Relaxed surfaces of Li3AuS2 (Ibam)

Miller indices refer to the conventional cell with roughly a = 5.8 Å, b = 11.4 Å, c = 6.3 Å. A slab's termination, or an adsorbate's site, needn't be the most stable one. Unless it was free, the lattice is the bulk crystal's, which may come from another functional.

A (121) slab (16 Au, 48 Li and 32 S atoms), relaxed in r2SCAN:
96
Lattice="8.5481 0 0 -0.7192 14.1265 0 0 0 27.8104" pbc="T T F"
Li 2.774 5.725 7.932
Li 2.317 12.432 7.862
Li 6.985 5.306 8.109
Li 6.592 12.234 8.187
Li 4.994 1.925 8.309
Li 4.723 8.929 8.338
Au 1.993 2.448 8.403
S 4.78 4.411 8.481
S 4.35 11.322 8.483
S 0.743 4.487 8.691
S 3.102 0.483 8.753
S 6.914 0.477 8.755
Au 7.837 2.591 8.804
S 6.708 7.542 8.809
Au 7.797 9.573 8.785
S 0.335 11.6 8.781
S 2.759 7.75 9.038
Li 0.016 13.959 9.364
Li 0.523 7.076 9.473
Li 2.28 10.096 9.575
Li 4.317 13.506 9.801
Li 4.712 6.618 9.896
Li 3.046 3.943 10.092
Au 5.831 3.911 10.512
Au 5.42 10.871 10.508
Li 6.996 1.1 11.175
Li 6.738 8.197 11.21
Li 2.779 0.795 11.264
Li 0.076 11.538 11.28
Li 0.392 4.485 11.368
Li 2.496 7.8 11.442
S -0.244 14.016 11.868
S 0.159 6.896 11.96
S 5.013 0.096 12.205
S 2.421 3.157 12.233
S 2.045 10.153 12.152
Au 3.156 12.191 12.187
S 6.993 3.333 12.444
Au 3.583 5.187 12.363
S 4.781 7.167 12.36
S 6.652 10.389 12.427
Li 4.706 2.41 12.923
Li 4.344 9.516 12.936
Li 6.287 12.811 12.965
Li 0.444 2.026 13.141
Li 6.743 5.812 13.117
Li 0.1 9.102 13.211
Au 0.863 13.486 13.849
Au 1.254 6.417 13.962
Li 2.016 10.801 14.6
Li 2.392 3.75 14.669
Li 3.922 14.091 14.693
Li 4.378 7.092 14.845
Li 6.678 3.366 14.887
Li 6.32 10.387 14.875
Au 7.801 0.59 15.447
S 4.39 2.444 15.366
S 4.012 9.514 15.384
S 5.883 12.736 15.451
S 0.414 2.619 15.577
S 6.37 5.681 15.605
Au 7.508 7.712 15.624
S 0.071 9.75 15.659
S 2.36 5.887 15.942
S 1.957 13.007 15.851
Li 2.444 1.291 16.443
Li -0.379 12.103 16.368
Li 0.057 4.981 16.547
Li 2.041 8.365 16.53
Li 4.387 4.676 16.635
Li 3.926 11.706 16.6
Au 5.553 1.865 17.298
Au 5.245 9.032 17.303
Li 8.337 1.834 17.718
Li 5.953 13.285 17.914
Li 6.347 6.397 18.009
Li -0.164 9.807 18.236
Li 1.593 12.827 18.337
Li 2.1 5.944 18.446
S 7.906 12.153 18.773
Au 3.547 3.185 19.006
S 1.782 8.303 19.029
Au 2.867 10.33 19.025
S 3.957 12.361 19.001
S 2.093 1.289 19.119
S -0.267 5.293 19.057
S 4.47 5.299 19.055
S 6.604 1.366 19.329
S 6.314 8.581 19.327
Au 0.843 3.328 19.407
Li 6.389 3.851 19.501
Li 5.941 10.974 19.473
Li 4.073 7.669 19.623
Li 4.399 0.471 19.701
Li 0.061 0.052 19.878
Li -0.201 7.471 19.949

A (121) slab (8 Au, 24 Li and 16 S atoms), relaxed in r2SCAN with the first 20 atoms held:
48
Lattice="7.0724 0 0 0.4346 8.537 0 0 0 27.1102" pbc="T T F"
S 2.951 4.94 11.25
S 2.529 1.02 11.543
S 6.884 7.06 11.469
Au 4.924 8.308 11.506
S 6.463 3.14 11.762
Li 0.165 0.791 12.206
Li 4.007 2.916 12.356
Li 0.776 5.04 12.505
Au 3.524 6.06 13.205
Li 6.272 7.08 13.905
Li 2.607 0.667 14.054
Li 6.449 2.791 14.204
S 0.15 0.443 14.648
S 4.084 2.563 14.867
Au 2.124 3.811 14.904
S 7.236 5.06 14.941
S 4.097 7.18 15.16
Li 4.872 4.831 15.604
Li 1.641 6.956 15.753
Li 5.049 0.543 15.902
Li 4.364 7.489 7.379
Li 4.529 3.195 7.523
Li 0.69 1.096 7.59
S 5.331 0.889 7.84
S 2.166 2.997 8.066
Au 7.277 4.224 8.09
S 5.311 5.439 8.115
S 2.205 7.603 8.266
Li 2.87 5.319 8.619
Li 6.929 7.265 8.747
Li 3.08 0.941 9.068
Au 5.872 1.94 9.84
Li 1.561 3.041 10.436
Li 5.4 5.152 10.547
Li 2.172 7.339 10.621
Au 0.819 1.51 16.599
Li 0.29 4.052 16.995
Li 3.512 2.577 17.225
Li 4.184 6.875 17.624
S 4.821 4.497 18.241
S 4.428 0.658 18.335
Au 6.964 8.258 18.451
S 1.355 2.604 18.628
S 1.753 6.812 18.786
Li 5.953 2.469 18.929
Au 6.78 5.569 18.864
Li 2.602 4.609 19.133
Li 2.236 0.476 19.224

A (112) slab (8 Au, 24 Li and 16 S atoms), relaxed in r2SCAN:
48
Lattice="7.0724 0 0 0.459 10.8042 0 0 0 24.6052" pbc="T T F"
S 6.335 1.856 7.174
Li 4.057 1.329 7.656
Li 0.598 4.95 7.72
S 5.483 5.542 7.875
Au 1.173 2.34 8.322
Au 4.992 7.749 8.316
Li 6.701 10.672 8.484
S 4.384 9.955 8.694
Li 3.42 5.08 8.769
Li 5.544 3.305 8.942
Li 2.393 8.642 9.1
S 3.164 2.778 9.448
S 1.578 6.373 9.677
Li 2.574 0.448 10.222
Li 6.249 5.885 10.177
S 0.853 9.985 10.53
Li 5.406 9.485 10.914
Au 6.892 1.401 10.982
Li 1.642 4.112 10.981
Au 3.492 6.759 10.98
S 6.295 3.622 11.366
Li 4.111 2.442 11.681
Li 0.772 7.798 11.683
S 5.462 7.247 12.127
S 3.541 0.129 12.478
Li 4.892 4.934 12.924
Li 1.618 10.382 12.922
S 2.708 3.754 13.239
Au 5.512 0.618 13.625
Li 0.289 3.264 13.624
Au 2.111 5.975 13.623
Li 4.057 8.696 13.691
S 1.537 8.195 14.075
Li 2.754 1.491 14.428
Li 6.429 6.928 14.383
S 0.353 1.003 14.928
S 5.839 4.598 15.158
Li 7.069 9.538 15.505
Li 3.459 4.071 15.663
Li 5.584 2.296 15.836
S 5.078 8.226 15.911
Li 2.762 7.508 16.121
Au 0.758 5.036 16.283
Au 4.471 10.431 16.289
S 3.521 1.834 16.731
Li 1.333 2.426 16.885
Li 4.946 6.047 16.949
S 2.668 5.52 17.431

A (110) slab (6 Au, 18 Li and 12 S atoms), relaxed in r2SCAN:
36
Lattice="6.2935 0 0 -3.1468 6.3338 0 0 0 29.6586" pbc="T T F"
S 3.043 4.288 7.497
Li 1.388 5.87 7.534
Li 1.663 2.711 8.597
Li 4.52 2.86 8.689
S 3.168 0.866 8.925
Au -0.062 5.014 9.714
Au 3.119 5.034 9.695
S -0.014 2.79 10.388
Li 1.57 0.934 10.871
Li 4.718 0.943 10.872
S 3.151 5.673 11.946
Li 1.582 3.713 12.22
Li -1.59 3.702 12.252
S 3.143 1.747 12.591
Li 1.572 0.098 13.672
Li 4.723 0.097 13.67
S 0.001 4.55 14.014
Au 0 2.372 14.829
Au 3.147 2.372 14.829
S -0.001 0.194 15.645
Li -1.572 4.645 15.986
Li 1.57 4.647 15.988
S 3.151 2.997 17.067
Li 1.59 1.041 17.407
Li 4.712 1.03 17.439
S -0.004 5.404 17.712
Li -1.57 3.81 18.788
Li 1.575 3.801 18.787
S 0.014 1.953 19.271
Au 3.208 6.062 19.945
Au 0.028 6.043 19.963
S 3.126 3.877 20.734
Li 1.773 1.883 20.969
Li 4.631 2.032 21.061
Li 1.759 5.207 22.124
S 3.25 0.455 22.162

A (010) slab (4 Au, 12 Li and 8 S atoms), relaxed in r2SCAN:
24
Lattice="5.7845 0 0 0 6.2935 0 0 0 24.9947" pbc="T T F"
Li 0 1.573 7.523
Li 0 4.72 7.523
S 1.627 0 8.015
S 4.158 3.147 8.015
Li 2.892 1.573 9.554
Li 2.892 4.72 9.554
Au 0.023 0 9.718
Au 5.761 3.147 9.718
S 4.075 0 11.262
S 1.709 3.147 11.262
Li 0 1.573 12.285
Li 0 4.72 12.285
Li 2.892 1.573 12.71
Li 2.892 4.72 12.71
S 1.183 0 13.733
S 4.601 3.147 13.733
Au 2.915 0 15.277
Au 2.869 3.147 15.277
Li 0 1.573 15.441
Li 0 4.72 15.441
S 4.519 0 16.979
S 1.265 3.147 16.979
Li 2.892 1.573 17.472
Li 2.892 4.72 17.472
